Relaxed structures from a DFT study of SiClCH3 adsorbed on Si-terminated TaSi2(10-12)

They can include metastable forms and reference structures, such as a clean host or a free molecule. Learned potentials proposed many of the starting structures, and made any amorphous part.

A slab (CClH3Si61Ta27), relaxed in rev-vdW-DF2 with the first 45 atoms held:
93
Lattice="14.3049 0 0 -4.6427 10.6756 0 0 0 25" pbc="T T F"
Si 10.787 1.638 6
Si 6.519 2.264 6.038
Si -0.298 5.197 6
Si 9.74 5.822 6.038
Si 2.923 8.755 6
Si -1.344 9.381 6.038
Si 13.721 0.529 6.488
Si 2.636 4.087 6.488
Si 5.857 7.646 6.488
Ta 8.317 0.564 6.88
Si 4.068 1.101 6.86
Ta 11.538 4.123 6.88
Si 7.289 4.66 6.86
Ta 0.454 7.681 6.88
Si 10.509 8.218 6.86
Ta 0.257 3.004 7.31
Ta 3.478 6.563 7.31
Ta 6.698 10.121 7.31
Ta 1.67 0.107 7.74
Ta 4.891 3.665 7.74
Ta 8.112 7.224 7.74
Si 9.069 3.049 7.759
Si -2.015 6.607 7.759
Si 1.205 10.166 7.759
Si 12.182 1.921 8.132
Si 1.098 5.48 8.132
Si 4.319 9.038 8.132
Si 6.761 2.045 8.581
Si 2.493 2.671 8.62
Si 9.981 5.604 8.581
Si 5.714 6.229 8.62
Si -1.103 9.162 8.581
Si 8.935 9.788 8.62
Si 9.695 0.936 9.069
Si -1.389 4.494 9.069
Si 1.831 8.053 9.069
Si 0.042 1.508 9.442
Si 3.263 5.067 9.442
Si 6.483 8.625 9.442
Ta 4.291 0.971 9.461
Ta 7.512 4.53 9.461
Ta 10.733 8.088 9.461
Ta 10.536 3.411 9.891
Ta -0.548 6.97 9.891
Ta 2.672 10.528 9.891
Ta 11.957 0.507 10.302
Si 5.047 3.446 10.312
Ta 0.864 4.068 10.296
Si 8.263 7.005 10.322
Ta 4.085 7.633 10.304
Si -2.812 10.569 10.313
Si 8.178 2.325 10.695
Si 11.407 5.888 10.697
Si 0.308 9.439 10.698
Si 12.767 3.083 11.169
Si 5.922 6.013 11.241
Si 1.693 6.643 11.174
Si 4.908 10.206 11.176
Si 2.707 2.462 11.255
Si 9.162 9.56 11.3
Si 5.648 1.368 11.716
Si 8.864 4.915 11.712
Si -2.264 8.492 11.794
Ta 0.282 1.437 12.011
Ta 3.509 4.971 12.024
Ta 6.716 8.535 12.018
Si 10.394 1.919 12.199
Si -0.655 5.465 12.173
Si 2.541 9.04 12.207
Ta 3.334 0.235 12.39
Ta 6.547 3.792 12.391
Ta 9.766 7.301 12.443
Ta 7.91 0.922 12.84
Ta 11.135 4.463 12.834
Ta 0.042 8.029 12.842
Si 12.205 0.271 12.94
Si 1.137 3.823 12.94
Si 4.355 7.377 12.95
Si 4.141 2.668 13.25
Si 7.34 6.233 13.25
Si -3.714 9.954 13.32
Si 12.757 2.636 13.58
Si 8.875 3.309 13.622
Si 1.674 6.2 13.578
Si -2.169 6.781 13.614
Si 4.866 9.744 13.577
Si 1.007 10.428 13.609
Si 9.703 8.328 14.854
H 7.378 9.073 15.413
C 8.286 8.841 15.985
Cl -3.058 7.983 16.284
H 8.569 9.713 16.593
H 8.072 8.001 16.665

A slab (CClH3Si61Ta27), relaxed in rev-vdW-DF2 with the first 45 atoms held:
93
Lattice="14.3049 0 0 -4.6427 10.6756 0 0 0 25" pbc="T T F"
Si 10.787 1.638 6
Si 6.519 2.264 6.038
Si -0.298 5.197 6
Si 9.74 5.822 6.038
Si 2.923 8.755 6
Si -1.344 9.381 6.038
Si 13.721 0.529 6.488
Si 2.636 4.087 6.488
Si 5.857 7.646 6.488
Ta 8.317 0.564 6.88
Si 4.068 1.101 6.86
Ta 11.538 4.123 6.88
Si 7.289 4.66 6.86
Ta 0.454 7.681 6.88
Si 10.509 8.218 6.86
Ta 0.257 3.004 7.31
Ta 3.478 6.563 7.31
Ta 6.698 10.121 7.31
Ta 1.67 0.107 7.74
Ta 4.891 3.665 7.74
Ta 8.112 7.224 7.74
Si 9.069 3.049 7.759
Si -2.015 6.607 7.759
Si 1.205 10.166 7.759
Si 12.182 1.921 8.132
Si 1.098 5.48 8.132
Si 4.319 9.038 8.132
Si 6.761 2.045 8.581
Si 2.493 2.671 8.62
Si 9.981 5.604 8.581
Si 5.714 6.229 8.62
Si -1.103 9.162 8.581
Si 8.935 9.788 8.62
Si 9.695 0.936 9.069
Si -1.389 4.494 9.069
Si 1.831 8.053 9.069
Si 0.042 1.508 9.442
Si 3.263 5.067 9.442
Si 6.483 8.625 9.442
Ta 4.291 0.971 9.461
Ta 7.512 4.53 9.461
Ta 10.733 8.088 9.461
Ta 10.536 3.411 9.891
Ta -0.548 6.97 9.891
Ta 2.672 10.528 9.891
Ta 11.945 0.514 10.299
Si 5.043 3.443 10.311
Ta 0.865 4.076 10.301
Si 8.269 7.002 10.312
Ta 4.084 7.63 10.304
Si -2.821 10.557 10.313
Si 8.182 2.33 10.69
Si 11.396 5.883 10.698
Si 0.317 9.444 10.7
Si 12.777 3.083 11.171
Si 5.931 6.011 11.236
Si 1.693 6.644 11.179
Si 4.916 10.23 11.236
Si 2.697 2.458 11.255
Si 9.147 9.58 11.261
Si 5.641 1.37 11.714
Si 8.874 4.928 11.703
Si -2.215 8.478 11.717
Ta 0.283 1.411 12.025
Ta 3.503 4.962 12.024
Ta 6.739 8.521 12.017
Si 10.398 1.931 12.207
Si -0.684 5.485 12.207
Si 2.559 9.042 12.217
Ta 3.32 0.234 12.386
Ta 6.548 3.796 12.379
Ta 9.766 7.352 12.387
Ta 11.131 4.476 12.848
Ta 0.052 8.032 12.842
Si 12.214 0.265 12.935
Ta 7.91 0.954 12.872
Si 1.122 3.817 12.943
Si 4.366 7.308 12.935
Si 4.146 2.662 13.241
Si 7.359 6.228 13.235
Si -3.711 9.782 13.246
Si 12.774 2.657 13.572
Si 8.859 3.333 13.632
Si 1.647 6.178 13.579
Si -2.22 6.873 13.623
Si 4.895 9.554 13.621
Si 0.99 10.429 13.588
Si 8.748 0.399 15.266
Cl 10.402 1.309 16.205
H 2.505 9.449 16.227
C 3.201 10.187 16.655
H 7.257 0.243 17.233
H 3.902 9.684 17.336

A slab (CClH3Si61Ta27), relaxed in rev-vdW-DF2 with the first 45 atoms held:
93
Lattice="14.3049 0 0 -4.6427 10.6756 0 0 0 25" pbc="T T F"
Si 10.787 1.638 6
Si 6.519 2.264 6.038
Si -0.298 5.197 6
Si 9.74 5.822 6.038
Si 2.923 8.755 6
Si -1.344 9.381 6.038
Si 13.721 0.529 6.488
Si 2.636 4.087 6.488
Si 5.857 7.646 6.488
Ta 8.317 0.564 6.88
Si 4.068 1.101 6.86
Ta 11.538 4.123 6.88
Si 7.289 4.66 6.86
Ta 0.454 7.681 6.88
Si 10.509 8.218 6.86
Ta 0.257 3.004 7.31
Ta 3.478 6.563 7.31
Ta 6.698 10.121 7.31
Ta 1.67 0.107 7.74
Ta 4.891 3.665 7.74
Ta 8.112 7.224 7.74
Si 9.069 3.049 7.759
Si -2.015 6.607 7.759
Si 1.205 10.166 7.759
Si 12.182 1.921 8.132
Si 1.098 5.48 8.132
Si 4.319 9.038 8.132
Si 6.761 2.045 8.581
Si 2.493 2.671 8.62
Si 9.981 5.604 8.581
Si 5.714 6.229 8.62
Si -1.103 9.162 8.581
Si 8.935 9.788 8.62
Si 9.695 0.936 9.069
Si -1.389 4.494 9.069
Si 1.831 8.053 9.069
Si 0.042 1.508 9.442
Si 3.263 5.067 9.442
Si 6.483 8.625 9.442
Ta 4.291 0.971 9.461
Ta 7.512 4.53 9.461
Ta 10.733 8.088 9.461
Ta 10.536 3.411 9.891
Ta -0.548 6.97 9.891
Ta 2.672 10.528 9.891
Ta 11.947 0.516 10.295
Si 5.049 3.444 10.31
Ta 0.863 4.075 10.302
Si 8.267 7.002 10.309
Ta 4.086 7.627 10.305
Si -2.829 10.556 10.309
Si 8.178 2.335 10.688
Si 11.394 5.89 10.695
Si 0.312 9.422 10.737
Si 2.705 2.456 11.222
Si 12.778 3.079 11.167
Si 1.687 6.65 11.186
Si 9.141 9.58 11.245
Si 4.92 10.193 11.163
Si 5.928 6.018 11.254
Si 5.648 1.359 11.724
Si 8.864 4.926 11.716
Si -2.209 8.491 11.716
Ta 0.283 1.407 12.015
Ta 3.51 4.974 12.022
Ta 6.735 8.525 12.022
Si 10.416 1.916 12.196
Si -0.653 5.451 12.191
Si 2.558 9.025 12.212
Ta 3.308 0.254 12.436
Ta 6.546 3.791 12.393
Ta 9.76 7.358 12.391
Ta 7.948 0.933 12.816
Ta 11.128 4.447 12.825
Si 12.223 0.25 12.938
Si 1.151 3.779 12.95
Ta 0.047 8.014 12.924
Si 4.371 7.382 12.95
Si 4.131 2.712 13.211
Si 7.355 6.228 13.254
Si -3.725 9.8 13.259
Si -2.253 6.777 13.515
Si 12.74 2.616 13.568
Si 8.877 3.307 13.61
Si 1.697 6.164 13.573
Si 4.918 9.77 13.563
Si 1.129 10.471 13.628
Si -0.897 10.579 14.902
Cl -0.51 8.49 15.578
H 3.481 1.848 16.412
C 3.525 0.76 16.56
H 2.574 0.427 17.006
H 4.343 0.514 17.25

A slab (CClH3Si61Ta27), relaxed in rev-vdW-DF2 with the first 45 atoms held:
93
Lattice="14.3049 0 0 -4.6427 10.6756 0 0 0 25" pbc="T T F"
Si 10.787 1.638 6
Si 6.519 2.264 6.038
Si -0.298 5.197 6
Si 9.74 5.822 6.038
Si 2.923 8.755 6
Si -1.344 9.381 6.038
Si 13.721 0.529 6.488
Si 2.636 4.087 6.488
Si 5.857 7.646 6.488
Ta 8.317 0.564 6.88
Si 4.068 1.101 6.86
Ta 11.538 4.123 6.88
Si 7.289 4.66 6.86
Ta 0.454 7.681 6.88
Si 10.509 8.218 6.86
Ta 0.257 3.004 7.31
Ta 3.478 6.563 7.31
Ta 6.698 10.121 7.31
Ta 1.67 0.107 7.74
Ta 4.891 3.665 7.74
Ta 8.112 7.224 7.74
Si 9.069 3.049 7.759
Si -2.015 6.607 7.759
Si 1.205 10.166 7.759
Si 12.182 1.921 8.132
Si 1.098 5.48 8.132
Si 4.319 9.038 8.132
Si 6.761 2.045 8.581
Si 2.493 2.671 8.62
Si 9.981 5.604 8.581
Si 5.714 6.229 8.62
Si -1.103 9.162 8.581
Si 8.935 9.788 8.62
Si 9.695 0.936 9.069
Si -1.389 4.494 9.069
Si 1.831 8.053 9.069
Si 0.042 1.508 9.442
Si 3.263 5.067 9.442
Si 6.483 8.625 9.442
Ta 4.291 0.971 9.461
Ta 7.512 4.53 9.461
Ta 10.733 8.088 9.461
Ta 10.536 3.411 9.891
Ta -0.548 6.97 9.891
Ta 2.672 10.528 9.891
Ta 11.945 0.515 10.303
Si 5.043 3.443 10.311
Ta 0.864 4.075 10.301
Si 8.269 7.001 10.311
Ta 4.085 7.631 10.304
Si -2.82 10.557 10.312
Si 8.183 2.329 10.689
Si 11.397 5.882 10.699
Si 0.318 9.445 10.703
Si 12.776 3.082 11.168
Si 5.93 6.012 11.24
Si 1.692 6.643 11.179
Si 4.914 10.227 11.233
Si 2.698 2.459 11.257
Si 9.148 9.579 11.259
Si 5.641 1.369 11.709
Si 8.876 4.927 11.705
Si -2.215 8.477 11.716
Ta 0.286 1.411 12.023
Ta 3.504 4.964 12.025
Ta 6.741 8.519 12.015
Si 10.399 1.93 12.211
Si -0.683 5.486 12.208
Si 2.56 9.041 12.223
Ta 3.32 0.234 12.386
Ta 6.548 3.794 12.38
Ta 9.765 7.351 12.386
Ta 0.051 8.029 12.843
Si 12.218 0.273 12.937
Ta 7.903 0.948 12.868
Si 1.122 3.823 12.941
Ta 11.131 4.474 12.851
Si 4.359 7.324 12.935
Si 4.152 2.662 13.24
Si 7.362 6.226 13.236
Si -3.712 9.782 13.245
Si 12.796 2.674 13.57
Si 8.858 3.327 13.632
Si 1.659 6.189 13.583
Si -2.221 6.874 13.624
Si 4.919 9.579 13.622
Si 0.989 10.43 13.585
Si 8.707 0.395 15.273
H 10.796 1.652 15.757
C 10.039 1.138 16.369
Cl 2.898 9.898 16.577
H 10.524 0.366 16.983
H 9.577 1.879 17.04

A slab (CClH3Si61Ta27), relaxed in rev-vdW-DF2 with the first 45 atoms held:
93
Lattice="14.3049 0 0 -4.6427 10.6756 0 0 0 25" pbc="T T F"
Si 10.787 1.638 6
Si 6.519 2.264 6.038
Si -0.298 5.197 6
Si 9.74 5.822 6.038
Si 2.923 8.755 6
Si -1.344 9.381 6.038
Si 13.721 0.529 6.488
Si 2.636 4.087 6.488
Si 5.857 7.646 6.488
Ta 8.317 0.564 6.88
Si 4.068 1.101 6.86
Ta 11.538 4.123 6.88
Si 7.289 4.66 6.86
Ta 0.454 7.681 6.88
Si 10.509 8.218 6.86
Ta 0.257 3.004 7.31
Ta 3.478 6.563 7.31
Ta 6.698 10.121 7.31
Ta 1.67 0.107 7.74
Ta 4.891 3.665 7.74
Ta 8.112 7.224 7.74
Si 9.069 3.049 7.759
Si -2.015 6.607 7.759
Si 1.205 10.166 7.759
Si 12.182 1.921 8.132
Si 1.098 5.48 8.132
Si 4.319 9.038 8.132
Si 6.761 2.045 8.581
Si 2.493 2.671 8.62
Si 9.981 5.604 8.581
Si 5.714 6.229 8.62
Si -1.103 9.162 8.581
Si 8.935 9.788 8.62
Si 9.695 0.936 9.069
Si -1.389 4.494 9.069
Si 1.831 8.053 9.069
Si 0.042 1.508 9.442
Si 3.263 5.067 9.442
Si 6.483 8.625 9.442
Ta 4.291 0.971 9.461
Ta 7.512 4.53 9.461
Ta 10.733 8.088 9.461
Ta 10.536 3.411 9.891
Ta -0.548 6.97 9.891
Ta 2.672 10.528 9.891
Ta 11.949 0.502 10.29
Si 5.038 3.437 10.301
Ta 0.861 4.073 10.3
Si 8.276 7.018 10.306
Ta 4.091 7.632 10.306
Si -2.816 10.559 10.31
Si 8.175 2.316 10.688
Si 11.402 5.881 10.693
Si 0.316 9.444 10.694
Si 2.691 2.453 11.242
Si 12.78 3.076 11.171
Si 1.694 6.64 11.172
Si 4.906 10.194 11.168
Si 5.916 6.019 11.293
Si 9.151 9.581 11.254
Si 5.646 1.358 11.711
Si 8.858 4.918 11.738
Si -2.205 8.484 11.713
Ta 0.288 1.406 12.028
Ta 3.509 4.965 12.022
Ta 6.73 8.554 12.01
Si 10.429 1.916 12.202
Si -0.679 5.477 12.201
Si 2.525 9.035 12.209
Ta 3.329 0.229 12.38
Ta 6.531 3.772 12.361
Ta 9.787 7.349 12.369
Ta 7.913 0.912 12.821
Ta 11.141 4.478 12.83
Ta 0.053 8.031 12.834
Si 12.218 0.258 12.934
Si 1.13 3.822 12.943
Si 4.327 7.391 12.955
Si 4.112 2.668 13.226
Si 7.447 6.36 13.244
Si -3.71 9.784 13.243
Si 12.764 2.645 13.57
Si 8.827 3.283 13.642
Si 1.663 6.187 13.577
Si -2.209 6.861 13.607
Si 4.903 9.774 13.577
Si 1.014 10.437 13.628
Si 7.84 4.938 15.074
Cl 6.075 4.184 15.957
H 9.771 6.074 16.138
C 8.841 5.621 16.509
H 8.251 6.381 17.043
H 9.087 4.808 17.208
